Relaxed structures from a DFT study of these cases:
- the reaction ZnCl2(NMe3)* + NMe3(g) → ZnCl2(NMe3)2* at a top Zn atom (originally bonded to 3 O) on bare wurtzite ZnO(10-10)
- the reaction ZnCl2(NMe3)2* + 2 H* (on O) → Zn vacancy holding 2 H + ZnCl2(NMe3)2(g) at a top Zn atom (originally bonded to 3 O) on bare wurtzite ZnO(10-10)
- the reaction Zn* + 2 HCl(g) + 2 NMe3(g) → Zn vacancy holding 2 H + ZnCl2(NMe3)2(g) at a top Zn atom (originally bonded to 3 O) on bare wurtzite ZnO(10-10)
- the etch reaction ZnO(s) + 2 HCl(g) + 2 NMe3(g) → ZnCl2(NMe3)2(g) + H2O(g) of bulk ZnO (P63mc)
- a top Zn atom (originally bonded to 3 O) carrying 2 Cl and 1 NMe3 (the surface has 2 H on its O atoms) on bare wurtzite ZnO(10-10)
- a top Zn atom (originally bonded to 3 O) carrying 2 Cl and 2 NMe3 (the surface has 2 H on its O atoms) on bare wurtzite ZnO(10-10)

They can include metastable forms and reference structures, such as a clean host or a free molecule. Learned potentials proposed many of the starting structures, and made any amorphous part.

A slab (C6Cl2H20N2O64Zn64), relaxed in r2SCAN+rVV10 with the first 64 atoms held:
158
Lattice="12.232 0 0 -5.4269 10.9622 0 0 0 30" pbc="T T F"
O 2.527 0.332 6
O 8.643 0.332 6
O 4.228 3.072 6
O 10.344 3.072 6
O -0.187 5.813 6
O 5.929 5.813 6
O 1.514 8.554 6
O 7.63 8.554 6
Zn 0.992 1.289 6.344
Zn 7.108 1.289 6.344
Zn 2.693 4.03 6.344
Zn 8.809 4.03 6.344
Zn -1.722 6.77 6.344
Zn 4.394 6.77 6.344
Zn -0.02 9.511 6.344
Zn 6.096 9.511 6.344
Zn 3.892 1.382 6.815
Zn 10.008 1.382 6.815
Zn -0.522 4.123 6.815
Zn 5.593 4.123 6.815
Zn 1.179 6.863 6.815
Zn 7.295 6.863 6.815
Zn -3.236 9.604 6.815
Zn 2.88 9.604 6.815
O 5.562 0.35 6.964
O 11.678 0.35 6.964
O 1.147 3.091 6.964
O 7.263 3.091 6.964
O 2.848 5.832 6.964
O 8.964 5.832 6.964
O -1.566 8.572 6.964
O 4.55 8.572 6.964
O 3.349 1.715 8.765
O 9.465 1.715 8.765
O -1.066 4.455 8.765
O 5.05 4.455 8.765
O 0.635 7.196 8.765
O 6.751 7.196 8.765
O -3.779 9.936 8.765
O 2.336 9.936 8.765
Zn 6.102 0.01 8.878
Zn 12.218 0.01 8.878
Zn 1.687 2.75 8.878
Zn 7.803 2.75 8.878
Zn 3.389 5.491 8.878
Zn 9.505 5.491 8.878
Zn -1.026 8.231 8.878
Zn 5.09 8.231 8.878
Zn 3.021 0.02 9.675
Zn 9.136 0.02 9.675
Zn 4.722 2.76 9.675
Zn 10.838 2.76 9.675
Zn 0.307 5.501 9.675
Zn 6.423 5.501 9.675
Zn 2.008 8.242 9.675
Zn 8.124 8.242 9.675
O 0.285 1.722 9.758
O 6.401 1.722 9.758
O 1.986 4.463 9.758
O 8.102 4.463 9.758
O -2.428 7.203 9.758
O 3.688 7.203 9.758
O -0.727 9.944 9.758
O 5.389 9.944 9.758
O 7.597 8.565 11.54
O 2.488 0.33 11.558
O 8.588 0.338 11.561
Zn 0.832 1.391 11.631
Zn 6.922 1.397 11.639
O 4.193 3.092 11.567
O 10.303 3.085 11.563
Zn 8.62 4.133 11.636
O -0.209 5.825 11.557
O 5.92 5.844 11.56
Zn -1.891 6.871 11.634
Zn 4.236 6.863 11.63
O 1.486 8.581 11.556
Zn -0.197 9.617 11.631
Zn 5.938 9.599 11.621
Zn 2.511 4.135 11.651
Zn 3.869 1.372 12.437
Zn 9.985 1.367 12.43
Zn -0.533 4.122 12.438
Zn 5.59 4.147 12.444
Zn 1.192 6.871 12.435
O 11.654 0.35 12.526
O 8.976 5.816 12.541
Zn 7.321 6.901 12.526
O -1.557 8.565 12.536
O 4.543 8.581 12.54
Zn -3.261 9.558 12.507
Zn 2.872 9.597 12.477
O 5.552 0.35 12.562
O 1.135 3.084 12.58
O 7.25 3.086 12.568
O 2.86 5.83 12.574
O 9.478 1.695 14.345
O 0.594 7.195 14.31
O -3.763 9.928 14.337
Zn 0.122 0.053 14.359
O 3.365 1.717 14.368
O 5.07 4.444 14.377
O -1.088 4.489 14.363
O 6.769 7.168 14.36
Zn 5.112 8.082 14.375
O 2.349 9.891 14.389
Zn 1.693 2.744 14.529
Zn 7.808 2.755 14.493
Zn 3.408 5.502 14.521
Zn 9.445 5.514 14.471
Zn -1.059 8.272 14.463
Zn 0.673 10.947 14.471
Zn 4.937 2.63 14.926
Zn -1.228 2.678 14.943
Zn 0.499 5.398 14.93
Zn -2.262 10.832 14.929
Zn 6.649 5.419 14.961
H -3.308 7.76 15.14
Zn 2.09 8.114 15.144
Zn 9.137 0.008 15.164
O 5.407 9.936 15.222
O 0.285 1.696 15.342
O 6.465 1.666 15.348
O 2.023 4.449 15.348
O -2.49 7.249 15.262
O 8.156 4.411 15.368
O 3.724 7.21 15.36
O -0.692 9.939 15.351
H 5.695 9.812 16.131
Cl 1.08 8.027 17.367
Cl 9.021 0.275 17.54
H 4.192 7.541 17.53
H -0.325 10.552 17.506
H 6.151 1.007 17.562
H 5.236 8.88 18.058
C 5.491 0.374 18.16
C 4.682 8.006 18.394
Zn 2.282 9.599 18.369
H 4.664 0.976 18.558
H 5.382 7.299 18.853
H 2.599 6.649 19.18
N 0.819 10.733 19.291
N 3.678 8.437 19.399
H -0.481 9.092 19.447
H 7.459 1.465 19.539
C 3.046 7.238 19.978
H 4.763 10.122 20.028
C 6.797 0.842 20.136
C -0.086 9.883 20.082
H 5.985 1.459 20.539
H 3.796 6.637 20.504
C 4.34 9.215 20.457
H -0.917 10.48 20.477
H 2.267 7.535 20.681
H 5.142 8.627 20.922
H 0.459 9.441 20.919
H 7.356 0.409 20.967
H 3.612 9.482 21.224

A slab (C6Cl2H20N2O64Zn64), relaxed in r2SCAN+rVV10 with the first 64 atoms held:
158
Lattice="12.232 0 0 -5.4269 10.9622 0 0 0 30" pbc="T T F"
O 2.527 0.332 6
O 8.643 0.332 6
O 4.228 3.072 6
O 10.344 3.072 6
O -0.187 5.813 6
O 5.929 5.813 6
O 1.514 8.554 6
O 7.63 8.554 6
Zn 0.992 1.289 6.344
Zn 7.108 1.289 6.344
Zn 2.693 4.03 6.344
Zn 8.809 4.03 6.344
Zn -1.722 6.77 6.344
Zn 4.394 6.77 6.344
Zn -0.02 9.511 6.344
Zn 6.096 9.511 6.344
Zn 3.892 1.382 6.815
Zn 10.008 1.382 6.815
Zn -0.522 4.123 6.815
Zn 5.593 4.123 6.815
Zn 1.179 6.863 6.815
Zn 7.295 6.863 6.815
Zn -3.236 9.604 6.815
Zn 2.88 9.604 6.815
O 5.562 0.35 6.964
O 11.678 0.35 6.964
O 1.147 3.091 6.964
O 7.263 3.091 6.964
O 2.848 5.832 6.964
O 8.964 5.832 6.964
O -1.566 8.572 6.964
O 4.55 8.572 6.964
O 3.349 1.715 8.765
O 9.465 1.715 8.765
O -1.066 4.455 8.765
O 5.05 4.455 8.765
O 0.635 7.196 8.765
O 6.751 7.196 8.765
O -3.779 9.936 8.765
O 2.336 9.936 8.765
Zn 6.102 0.01 8.878
Zn 12.218 0.01 8.878
Zn 1.687 2.75 8.878
Zn 7.803 2.75 8.878
Zn 3.389 5.491 8.878
Zn 9.505 5.491 8.878
Zn -1.026 8.231 8.878
Zn 5.09 8.231 8.878
Zn 3.021 0.02 9.675
Zn 9.136 0.02 9.675
Zn 4.722 2.76 9.675
Zn 10.838 2.76 9.675
Zn 0.307 5.501 9.675
Zn 6.423 5.501 9.675
Zn 2.008 8.242 9.675
Zn 8.124 8.242 9.675
O 0.285 1.722 9.758
O 6.401 1.722 9.758
O 1.986 4.463 9.758
O 8.102 4.463 9.758
O -2.428 7.203 9.758
O 3.688 7.203 9.758
O -0.727 9.944 9.758
O 5.389 9.944 9.758
O 7.597 8.573 11.537
O 2.484 0.323 11.56
O 8.594 0.35 11.563
Zn 0.825 1.378 11.636
Zn 6.911 1.396 11.645
O 4.194 3.089 11.567
O 10.315 3.107 11.552
Zn 2.511 4.131 11.646
Zn 8.627 4.146 11.636
O -0.2 5.842 11.557
O 5.915 5.845 11.558
Zn -1.888 6.871 11.634
Zn 4.234 6.865 11.631
O 1.461 8.55 11.552
Zn -0.206 9.612 11.634
Zn 5.939 9.604 11.625
Zn 3.864 1.371 12.443
Zn 10 1.4 12.401
Zn -0.509 4.141 12.44
Zn 5.592 4.144 12.444
Zn 2.856 9.575 12.407
O 8.97 5.828 12.54
Zn 1.174 6.863 12.508
Zn 7.317 6.904 12.516
O -1.559 8.561 12.547
O 4.542 8.589 12.547
Zn -3.264 9.557 12.518
O 5.544 0.344 12.561
O 11.642 0.347 12.558
O 1.141 3.071 12.573
O 7.258 3.09 12.554
O 2.852 5.831 12.556
O 9.496 1.746 14.342
O -1.089 4.506 14.313
O 6.763 7.188 14.347
O -3.781 9.932 14.346
O 2.32 9.881 14.31
Zn 0.109 0.054 14.404
O 3.364 1.714 14.375
O 5.072 4.436 14.375
O 0.613 7.199 14.398
Zn 5.1 8.075 14.387
Zn 1.692 2.753 14.519
Zn 7.801 2.787 14.486
Zn 3.389 5.48 14.477
Zn 9.454 5.533 14.476
Zn -1.058 8.258 14.471
Zn 0.643 10.934 14.492
Zn 9.142 0 14.877
Zn 4.948 2.618 14.933
Zn -1.199 2.725 14.949
Zn -2.273 10.832 14.943
Zn 6.637 5.439 14.957
Zn 0.423 5.415 15.148
H -3.355 7.801 15.059
O -2.547 7.292 15.247
Zn 2.117 8.143 15.18
O 6.489 1.657 15.313
O 2.024 4.45 15.339
O 3.719 7.172 15.339
O 5.339 9.961 15.294
O 0.285 1.705 15.36
O 8.15 4.438 15.361
O -0.713 9.924 15.37
H 5.547 9.82 16.223
Cl -0.603 5.581 17.321
Cl 1.738 8.936 17.432
H 2.236 4.498 17.499
H 3.64 6.52 17.456
H -2.045 7.932 17.706
H -1.022 9.369 17.703
Zn 0.745 7.1 18.265
C -1.612 8.707 18.339
C 2.214 4.553 18.593
C 3.62 6.499 18.55
H -2.414 9.274 18.829
H 1.274 4.132 18.946
H 4.431 5.867 18.93
H 3.749 7.518 18.913
H 3.053 3.985 19.013
N 2.324 5.966 19.031
N -0.745 8.087 19.376
H -1.958 6.383 19.544
H 0.396 9.831 19.631
C -1.548 7.159 20.187
C -0.191 9.144 20.237
C 2.286 6.028 20.501
H -2.371 7.698 20.674
H -1.002 9.695 20.728
H 2.383 7.064 20.827
H 3.109 5.444 20.931
H 1.342 5.617 20.861
H -0.923 6.704 20.957
H 0.446 8.7 21.004

A slab (C6Cl2H20N2O64Zn64), relaxed in r2SCAN+rVV10 with the first 64 atoms held:
158
Lattice="12.232 0 0 -5.4269 10.9622 0 0 0 30" pbc="T T F"
O 2.527 0.332 6
O 8.643 0.332 6
O 4.228 3.072 6
O 10.344 3.072 6
O -0.187 5.813 6
O 5.929 5.813 6
O 1.514 8.554 6
O 7.63 8.554 6
Zn 0.992 1.289 6.344
Zn 7.108 1.289 6.344
Zn 2.693 4.03 6.344
Zn 8.809 4.03 6.344
Zn -1.722 6.77 6.344
Zn 4.394 6.77 6.344
Zn -0.02 9.511 6.344
Zn 6.096 9.511 6.344
Zn 3.892 1.382 6.815
Zn 10.008 1.382 6.815
Zn -0.522 4.123 6.815
Zn 5.593 4.123 6.815
Zn 1.179 6.863 6.815
Zn 7.295 6.863 6.815
Zn -3.236 9.604 6.815
Zn 2.88 9.604 6.815
O 5.562 0.35 6.964
O 11.678 0.35 6.964
O 1.147 3.091 6.964
O 7.263 3.091 6.964
O 2.848 5.832 6.964
O 8.964 5.832 6.964
O -1.566 8.572 6.964
O 4.55 8.572 6.964
O 3.349 1.715 8.765
O 9.465 1.715 8.765
O -1.066 4.455 8.765
O 5.05 4.455 8.765
O 0.635 7.196 8.765
O 6.751 7.196 8.765
O -3.779 9.936 8.765
O 2.336 9.936 8.765
Zn 6.102 0.01 8.878
Zn 12.218 0.01 8.878
Zn 1.687 2.75 8.878
Zn 7.803 2.75 8.878
Zn 3.389 5.491 8.878
Zn 9.505 5.491 8.878
Zn -1.026 8.231 8.878
Zn 5.09 8.231 8.878
Zn 3.021 0.02 9.675
Zn 9.136 0.02 9.675
Zn 4.722 2.76 9.675
Zn 10.838 2.76 9.675
Zn 0.307 5.501 9.675
Zn 6.423 5.501 9.675
Zn 2.008 8.242 9.675
Zn 8.124 8.242 9.675
O 0.285 1.722 9.758
O 6.401 1.722 9.758
O 1.986 4.463 9.758
O 8.102 4.463 9.758
O -2.428 7.203 9.758
O 3.688 7.203 9.758
O -0.727 9.944 9.758
O 5.389 9.944 9.758
O 7.605 8.573 11.545
O 2.5 0.33 11.555
O 8.608 0.355 11.556
Zn 0.833 1.361 11.623
Zn 6.931 1.395 11.634
O 4.187 3.101 11.569
O 10.299 3.1 11.551
Zn 8.614 4.14 11.635
Zn 2.517 4.157 11.637
O -0.219 5.807 11.572
O 5.915 5.85 11.555
Zn -1.897 6.87 11.634
O 1.476 8.56 11.558
Zn -0.197 9.615 11.63
Zn 5.928 9.589 11.631
Zn 4.24 6.88 11.655
Zn 3.881 1.374 12.429
Zn 10.021 1.392 12.425
Zn 5.583 4.16 12.448
Zn 1.17 6.853 12.444
Zn 2.896 9.587 12.405
O 11.671 0.345 12.546
O 5.552 0.352 12.546
O 1.125 3.082 12.535
O 7.237 3.092 12.546
Zn -0.562 4.109 12.481
O 8.972 5.819 12.543
Zn 7.307 6.908 12.533
O -1.549 8.56 12.543
Zn -3.252 9.564 12.513
O 2.849 5.837 12.589
O 4.555 8.576 12.585
O 9.471 1.711 14.313
O 2.32 9.928 14.306
O -3.721 9.985 14.34
O 3.373 1.713 14.37
Zn 1.765 2.809 14.374
O -1.079 4.438 14.407
O 5.074 4.467 14.38
O 0.59 7.189 14.367
O 6.77 7.168 14.363
Zn 6.819 10.793 14.39
Zn 6.093 0.016 14.461
Zn 7.786 2.74 14.459
Zn 3.426 5.526 14.547
Zn 9.458 5.505 14.465
Zn 5.183 8.195 14.548
Zn -1.068 8.278 14.474
Zn 2.162 8.128 14.924
Zn 3.873 10.866 14.88
Zn 4.921 2.666 14.953
Zn 0.487 5.379 14.966
Zn 6.669 5.425 14.977
Zn -2.201 10.827 14.96
O 0.29 1.727 15.237
H -3.319 7.731 15.153
O 6.441 1.689 15.335
Zn 10.765 2.756 15.27
O 2.031 4.433 15.331
O 8.17 4.388 15.34
O -2.488 7.238 15.255
O 3.708 7.234 15.372
O -0.64 9.92 15.375
O 5.401 9.96 15.357
H 0.479 1.64 16.179
H 7.966 0.498 16.7
H 6.734 10.685 17.106
H 5.043 9.163 17.358
H 2.87 9.835 17.419
H 1.227 10.54 17.404
C 2.297 10.76 17.504
Cl 10.538 2.55 17.573
H 7.641 2.374 17.979
C -5.155 10.581 18.135
H -4.398 9.789 18.173
H 6.043 8.165 18.429
C 5.313 8.982 18.398
H 0.701 0.551 18.506
H 6.234 1.597 18.739
N 8.019 0.46 18.785
C 7.314 1.763 18.82
H 4.443 8.691 18.987
N 5.915 10.209 18.971
Zn 10.03 0.862 19.099
H 7.549 2.266 19.757
H 1.028 10.445 19.827
H 2.593 9.608 19.863
C 2.112 10.586 19.903
H 7.101 9.09 20.314
C 6.384 9.917 20.343
H 7.786 0.11 20.845
H 6.847 10.803 20.77
H 5.535 9.643 20.968
Cl 10.139 1.737 21.105

A slab (C6Cl2H20N2O64Zn64), relaxed in r2SCAN+rVV10 with the first 64 atoms held:
158
Lattice="12.232 0 0 -5.4269 10.9622 0 0 0 30" pbc="T T F"
O 2.527 0.332 6
O 8.643 0.332 6
O 4.228 3.072 6
O 10.344 3.072 6
O -0.187 5.813 6
O 5.929 5.813 6
O 1.514 8.554 6
O 7.63 8.554 6
Zn 0.992 1.289 6.344
Zn 7.108 1.289 6.344
Zn 2.693 4.03 6.344
Zn 8.809 4.03 6.344
Zn -1.722 6.77 6.344
Zn 4.394 6.77 6.344
Zn -0.02 9.511 6.344
Zn 6.096 9.511 6.344
Zn 3.892 1.382 6.815
Zn 10.008 1.382 6.815
Zn -0.522 4.123 6.815
Zn 5.593 4.123 6.815
Zn 1.179 6.863 6.815
Zn 7.295 6.863 6.815
Zn -3.236 9.604 6.815
Zn 2.88 9.604 6.815
O 5.562 0.35 6.964
O 11.678 0.35 6.964
O 1.147 3.091 6.964
O 7.263 3.091 6.964
O 2.848 5.832 6.964
O 8.964 5.832 6.964
O -1.566 8.572 6.964
O 4.55 8.572 6.964
O 3.349 1.715 8.765
O 9.465 1.715 8.765
O -1.066 4.455 8.765
O 5.05 4.455 8.765
O 0.635 7.196 8.765
O 6.751 7.196 8.765
O -3.779 9.936 8.765
O 2.336 9.936 8.765
Zn 6.102 0.01 8.878
Zn 12.218 0.01 8.878
Zn 1.687 2.75 8.878
Zn 7.803 2.75 8.878
Zn 3.389 5.491 8.878
Zn 9.505 5.491 8.878
Zn -1.026 8.231 8.878
Zn 5.09 8.231 8.878
Zn 3.021 0.02 9.675
Zn 9.136 0.02 9.675
Zn 4.722 2.76 9.675
Zn 10.838 2.76 9.675
Zn 0.307 5.501 9.675
Zn 6.423 5.501 9.675
Zn 2.008 8.242 9.675
Zn 8.124 8.242 9.675
O 0.285 1.722 9.758
O 6.401 1.722 9.758
O 1.986 4.463 9.758
O 8.102 4.463 9.758
O -2.428 7.203 9.758
O 3.688 7.203 9.758
O -0.727 9.944 9.758
O 5.389 9.944 9.758
O 8.597 0.354 11.543
O 4.175 3.089 11.547
O 5.919 5.849 11.547
O 7.608 8.558 11.548
O 2.513 0.344 11.575
Zn 0.837 1.379 11.634
Zn 6.919 1.379 11.625
O 10.305 3.073 11.569
Zn 8.628 4.128 11.628
O -0.222 5.823 11.563
Zn -1.903 6.877 11.635
Zn 4.233 6.857 11.635
O 1.471 8.588 11.553
Zn -0.201 9.645 11.644
Zn 5.949 9.594 11.62
Zn 2.505 4.141 11.654
Zn 9.994 1.353 12.447
Zn -0.531 4.114 12.44
Zn 5.582 4.136 12.41
Zn 1.164 6.881 12.437
Zn 2.894 9.604 12.424
O 11.664 0.337 12.547
Zn 3.873 1.413 12.495
O 7.248 3.07 12.546
O 8.964 5.813 12.531
Zn 7.302 6.893 12.545
O -1.551 8.568 12.539
O 4.554 8.578 12.541
Zn -3.257 9.568 12.506
O 5.553 0.376 12.598
O 1.137 3.074 12.583
O 2.828 5.849 12.558
O 5.044 4.445 14.262
O -3.735 9.935 14.345
O 2.334 9.951 14.294
Zn 0.12 0.019 14.395
O 3.425 1.741 14.44
O 9.444 1.683 14.355
Zn 7.783 2.766 14.42
O -1.118 4.485 14.362
O 6.77 7.144 14.385
O 0.582 7.211 14.361
Zn 5.132 8.09 14.392
Zn 6.101 0.032 14.494
Zn 1.704 2.722 14.531
Zn 3.403 5.499 14.508
Zn 9.402 5.515 14.454
Zn -1.083 8.281 14.468
Zn -1.231 2.657 14.91
Zn 0.479 5.386 14.917
Zn 2.144 8.161 14.942
Zn -2.241 10.848 14.937
Zn 6.534 5.407 15.042
Zn 4.82 2.797 15.247
H -3.318 7.741 15.174
Zn 3.69 10.958 15.225
O 0.282 1.689 15.331
O 2.009 4.445 15.309
O 8.101 4.41 15.341
O -2.494 7.233 15.269
O 3.69 7.226 15.31
O 5.397 9.938 15.269
O -0.661 9.935 15.355
O 6.47 1.711 15.491
H 5.637 9.761 16.186
H 9.404 3.551 16.707
H -0.924 10.929 17.202
Cl 5.171 3.854 17.31
Zn 6.835 1.899 17.412
Cl 2.984 10.864 17.393
H 9.986 2.014 17.464
C 9.638 3.031 17.64
H 3.796 1.554 17.666
H 7.846 4.899 17.752
C 4.236 0.627 18.033
H 10.413 3.582 18.187
N 8.393 2.997 18.444
H 0.723 9.928 18.56
H 3.505 0.119 18.675
C 8.003 4.399 18.705
N 5.454 0.937 18.816
H 7.083 4.425 19.286
H 8.805 4.902 19.259
C 0.533 10.629 19.369
H 8.988 1.31 19.558
H 4.712 2.762 19.562
C 8.707 2.347 19.73
C 5.066 1.807 19.942
H 1.461 10.8 19.912
H -0.214 10.204 20.052
H 9.538 2.871 20.218
H 7.84 2.392 20.387
H 4.269 1.325 20.521
H 5.918 1.966 20.601

A slab (C6Cl2H20N2O64Zn64), relaxed in r2SCAN+rVV10 with the first 64 atoms held:
158
Lattice="12.232 0 0 -5.4269 10.9622 0 0 0 30" pbc="T T F"
O 2.527 0.332 6
O 8.643 0.332 6
O 4.228 3.072 6
O 10.344 3.072 6
O -0.187 5.813 6
O 5.929 5.813 6
O 1.514 8.554 6
O 7.63 8.554 6
Zn 0.992 1.289 6.344
Zn 7.108 1.289 6.344
Zn 2.693 4.03 6.344
Zn 8.809 4.03 6.344
Zn -1.722 6.77 6.344
Zn 4.394 6.77 6.344
Zn -0.02 9.511 6.344
Zn 6.096 9.511 6.344
Zn 3.892 1.382 6.815
Zn 10.008 1.382 6.815
Zn -0.522 4.123 6.815
Zn 5.593 4.123 6.815
Zn 1.179 6.863 6.815
Zn 7.295 6.863 6.815
Zn -3.236 9.604 6.815
Zn 2.88 9.604 6.815
O 5.562 0.35 6.964
O 11.678 0.35 6.964
O 1.147 3.091 6.964
O 7.263 3.091 6.964
O 2.848 5.832 6.964
O 8.964 5.832 6.964
O -1.566 8.572 6.964
O 4.55 8.572 6.964
O 3.349 1.715 8.765
O 9.465 1.715 8.765
O -1.066 4.455 8.765
O 5.05 4.455 8.765
O 0.635 7.196 8.765
O 6.751 7.196 8.765
O -3.779 9.936 8.765
O 2.336 9.936 8.765
Zn 6.102 0.01 8.878
Zn 12.218 0.01 8.878
Zn 1.687 2.75 8.878
Zn 7.803 2.75 8.878
Zn 3.389 5.491 8.878
Zn 9.505 5.491 8.878
Zn -1.026 8.231 8.878
Zn 5.09 8.231 8.878
Zn 3.021 0.02 9.675
Zn 9.136 0.02 9.675
Zn 4.722 2.76 9.675
Zn 10.838 2.76 9.675
Zn 0.307 5.501 9.675
Zn 6.423 5.501 9.675
Zn 2.008 8.242 9.675
Zn 8.124 8.242 9.675
O 0.285 1.722 9.758
O 6.401 1.722 9.758
O 1.986 4.463 9.758
O 8.102 4.463 9.758
O -2.428 7.203 9.758
O 3.688 7.203 9.758
O -0.727 9.944 9.758
O 5.389 9.944 9.758
O 2.475 0.33 11.538
O 4.198 3.121 11.544
O 1.478 8.575 11.549
O 8.608 0.333 11.568
Zn 6.945 1.396 11.629
O 10.296 3.081 11.56
Zn 2.504 4.124 11.634
Zn 8.616 4.13 11.636
O -0.228 5.839 11.554
O 5.918 5.813 11.573
Zn -1.908 6.893 11.64
Zn 4.265 6.868 11.624
O 7.613 8.573 11.56
Zn -0.205 9.606 11.617
Zn 5.945 9.613 11.636
Zn 0.812 1.378 11.66
Zn 3.873 1.381 12.382
Zn 10.03 1.357 12.43
Zn -0.551 4.134 12.435
Zn 1.167 6.877 12.435
Zn 2.882 9.571 12.446
O 5.552 0.343 12.523
Zn 5.581 4.116 12.491
O 2.849 5.85 12.543
O 8.976 5.814 12.546
Zn 7.315 6.891 12.508
O 11.681 0.324 12.599
O 1.114 3.106 12.553
O 7.249 3.082 12.566
O -1.573 8.592 12.551
O 4.553 8.562 12.569
Zn -3.286 9.619 12.566
O 3.363 1.785 14.214
O 9.448 1.708 14.338
O 6.757 7.123 14.349
O 0.554 7.222 14.303
O 2.313 9.907 14.35
Zn 6.098 0.056 14.388
O 5.051 4.405 14.442
O -1.097 4.474 14.367
Zn 3.378 5.394 14.384
Zn -1.114 8.315 14.445
Zn 5.282 8.284 14.427
O -3.663 9.97 14.421
Zn 1.678 2.748 14.498
Zn 7.776 2.746 14.49
Zn 9.44 5.485 14.469
Zn -5.349 10.878 14.579
Zn -1.22 2.639 14.929
Zn 0.46 5.422 14.942
Zn 3.887 10.858 14.904
Zn 6.637 5.383 14.97
Zn 3.094 0.103 15.149
H -3.345 7.721 15.087
Zn 4.804 2.615 15.175
Zn 1.934 8.231 15.209
O 0.308 1.694 15.321
O 6.427 1.679 15.34
O 1.999 4.478 15.316
O -2.511 7.248 15.256
O 3.67 7.218 15.274
O 8.153 4.398 15.38
O 5.393 9.921 15.378
O -0.674 9.977 15.425
H 3.848 7.064 16.21
H 7.748 0.716 16.729
H -3.19 9.053 16.731
Cl 3.63 1.377 17.19
Zn -0.347 10.175 17.329
Cl 1.184 8.101 17.374
H 2.781 10.109 17.496
H -1.754 7.33 17.603
C 7.921 0.181 17.668
H 6.303 2.179 17.735
C -3.254 9.444 17.745
H -3.511 10.5 17.723
H 8.714 0.683 18.236
H -4.04 8.897 18.28
N 6.653 0.233 18.436
N -1.96 9.247 18.444
C -1.767 7.788 18.591
C 6.375 1.664 18.69
H -0.829 7.585 19.103
H 5.441 1.771 19.236
H -2.6 7.37 19.168
H 7.198 2.089 19.276
H 1.596 9.466 19.589
C 1.444 10.533 19.737
H -2.146 10.935 19.687
C -2.069 9.851 19.782
H 2.327 10.96 20.227
H -2.962 9.472 20.295
H -1.195 9.588 20.374
H 0.581 10.703 20.377
